Relaxed point defects in SnOs3Mg8H18 (Pm-3m)

Each is one defect in a periodic cell, named by the atoms that it adds and removes. Nearby atoms may have rearranged, and its site needn't be the most stable one. Unless it was free, the lattice is the bulk crystal's, which may come from another functional.

Li in place of one Mg atom (H72LiMg31Os12Sn4, atomic moments summing to 0.5 μB), loosely relaxed in r2SCAN:
120
Lattice="6.65 -6.65 -6.65 6.65 6.65 -6.65 6.65 -6.65 6.65" pbc="T T T"
Mg 11.606 -1.697 -11.573
H 13.304 -1.638 -9.977
H 11.667 0.001 -9.975
Mg 8.363 -4.938 -8.356
H 9.981 -3.315 -8.37
Mg 11.62 -4.967 -8.323
H 13.308 -3.329 -8.286
H 16.614 -3.323 -8.337
Mg 8.334 -1.681 -8.323
Mg 11.618 -1.684 -8.321
H 9.974 0.002 -8.288
Mg 8.325 1.669 -8.321
H 9.978 3.314 -8.338
H 9.949 -5.011 -6.654
H 8.292 -3.357 -6.651
Os 9.987 -3.315 -6.682
H 11.684 -3.329 -6.66
H 9.975 -1.62 -6.657
Sn 13.301 -6.647 -6.647
H 16.624 -5.022 -6.646
H 14.925 -3.324 -6.646
Os 16.621 -3.329 -6.647
Sn 6.655 -0.005 -6.633
H 9.976 1.623 -6.646
H 8.279 3.323 -6.648
Os 9.973 3.318 -6.648
Mg 11.621 -8.321 -4.969
H 9.949 -6.65 -5.013
H 16.626 -6.643 -5.026
Mg 11.554 -4.987 -4.989
Mg 14.966 -4.971 -4.972
H 6.651 -3.361 -5.012
H 9.969 -3.34 -4.99
H 13.299 -3.331 -5.009
H 16.613 -3.321 -4.959
Mg 8.317 -1.751 -4.987
Mg 4.98 -1.682 -4.969
Mg 11.62 -1.684 -5.011
H 9.965 -0.004 -5.007
Mg 4.982 1.67 -4.978
Mg 8.33 1.661 -4.974
H 6.655 3.32 -5.025
H 9.982 3.31 -4.959
Mg 8.365 -8.358 -4.939
Mg 4.948 -4.938 -4.94
Li 8.441 -4.863 -4.864
H 8.291 -6.644 -3.37
H 6.651 -5.01 -3.35
H 11.606 -3.344 -3.35
H 9.98 -8.368 -3.32
H 13.306 -8.285 -3.335
H 16.619 -8.336 -3.328
Os 9.986 -6.68 -3.316
H 11.682 -6.661 -3.32
H 14.927 -6.647 -3.331
Os 16.622 -6.646 -3.333
H 9.969 -4.989 -3.338
H 13.297 -5.007 -3.333
H 16.61 -4.958 -3.322
H 4.934 -3.317 -3.32
Os 6.622 -3.314 -3.317
H 8.314 -3.338 -3.336
Os 13.296 -3.311 -3.314
H 14.985 -3.319 -3.315
H 9.96 -1.696 -3.346
H 6.644 -1.619 -3.333
H 13.296 -1.617 -3.334
H 5.016 0.002 -3.331
H 8.296 -0.005 -3.336
Os 9.99 -0.007 -3.314
H 11.686 -0.004 -3.327
H 6.655 1.623 -3.325
H 9.984 1.682 -3.318
H 4.966 3.317 -3.325
Os 6.656 3.317 -3.332
H 8.345 3.306 -3.324
Mg 8.315 -4.987 -1.751
Mg 11.518 -1.785 -1.786
Mg 11.605 -11.568 -1.699
Mg 8.335 -8.322 -1.684
Mg 11.62 -8.316 -1.684
Mg 4.981 -4.967 -1.684
Mg 11.618 -5.009 -1.686
H 9.956 -3.345 -1.698
Mg 1.731 -1.697 -1.697
Mg 4.983 -1.684 -1.685
Mg 8.293 -1.684 -1.684
Mg 8.323 1.673 -1.672
H 13.308 -9.971 -1.639
H 9.972 -6.659 -1.622
H 6.644 -3.325 -1.62
H 13.295 -3.328 -1.619
H 3.33 0 -1.638
H 9.981 -0.006 -1.618
H 11.665 -9.973 -0.003
H 9.971 -8.284 0.001
Sn 6.662 -6.647 -0.007
H 9.97 -5.007 -0.007
H 5.018 -3.332 0.002
H 8.295 -3.33 -0.006
Os 9.991 -3.312 -0.008
H 11.685 -3.329 -0.007
H 3.33 -1.637 -0.004
H 9.971 -1.618 -0.008
Sn 13.29 -0.009 -0.012
H 9.972 -6.646 1.623
H 6.652 -3.326 1.621
Mg 8.325 -8.322 1.669
Mg 4.982 -4.977 1.668
Mg 8.332 -4.971 1.662
H 9.987 -3.319 1.681
Mg 8.323 -1.672 1.671
H 9.976 -8.336 3.315
H 8.278 -6.643 3.323
Os 9.972 -6.647 3.317
H 6.657 -5.023 3.322
H 9.982 -4.958 3.308
H 4.967 -3.323 3.317
Os 6.656 -3.329 3.316
H 8.345 -3.321 3.304
